Relaxed structures from a DFT study of one Y atom on free-standing graphene with a divacancy whose 4 rim atoms are replaced by N

They can include metastable forms and reference structures, such as a clean host or a free molecule. Learned potentials proposed many of the starting structures, and made any amorphous part.

A slab (C66N4Y), relaxed in r2SCAN+rVV10:
71
Lattice="14.7285 0 0 -7.3642 12.7552 0 0 0 14" pbc="T T F"
C 4.309 4.613 6.349
C 1.838 6.04 6.349
C 4.297 6.022 6.326
C 3.065 6.733 6.326
C 5.523 6.716 6.337
C 3.052 8.142 6.337
C 9.217 0.346 6.415
C 6.747 0.357 6.404
C 4.307 1.793 6.439
C 6.764 1.771 6.396
C 9.236 1.762 6.424
C 5.535 2.485 6.394
C 8.001 2.473 6.398
C 3.08 3.922 6.391
C 5.534 3.901 6.363
C 7.994 3.888 6.385
C 10.457 3.875 6.429
C -0.603 4.628 6.438
C 1.855 4.63 6.391
C 6.762 4.599 6.36
C 9.223 4.59 6.397
C 11.674 4.599 6.426
C -3.067 6.022 6.404
C -0.618 6.037 6.394
C 6.752 6.011 6.353
C 9.213 6.011 6.389
C -1.851 6.745 6.396
C 0.609 6.745 6.362
C 7.98 6.719 6.378
C 10.429 6.733 6.399
C 5.507 8.126 6.367
C 7.965 8.129 6.41
C -4.311 8.157 6.415
C -1.861 8.167 6.397
C 0.6 8.157 6.359
C 4.281 8.834 6.367
C 6.727 8.824 6.422
C -3.095 8.881 6.424
C -0.633 8.869 6.384
C 1.827 8.855 6.352
C 9.183 8.858 6.436
C 4.276 10.239 6.422
C -0.639 10.284 6.396
C 1.826 10.271 6.377
C -1.875 10.995 6.429
C 0.597 10.986 6.388
C 3.055 10.964 6.409
C -1.856 12.41 6.426
C 0.614 12.4 6.399
C 3.077 12.383 6.435
C 11.693 0.297 6.514
C 4.284 0.374 6.461
C 11.729 1.732 6.523
C 3.085 2.517 6.458
C 10.48 2.453 6.458
C 12.955 2.479 6.542
C -1.82 3.898 6.46
C 0.635 3.931 6.458
C 6.732 10.229 6.508
C -5.592 10.277 6.514
C -3.118 10.304 6.458
C 5.49 10.946 6.508
C -4.367 11.025 6.523
C -4.332 12.46 6.543
C 1.873 1.812 6.56
C 0.63 2.529 6.56
N 7.926 10.909 6.603
N 5.483 12.32 6.602
N 1.88 0.438 6.66
N -0.563 1.848 6.659
Y 7.349 12.732 7.674
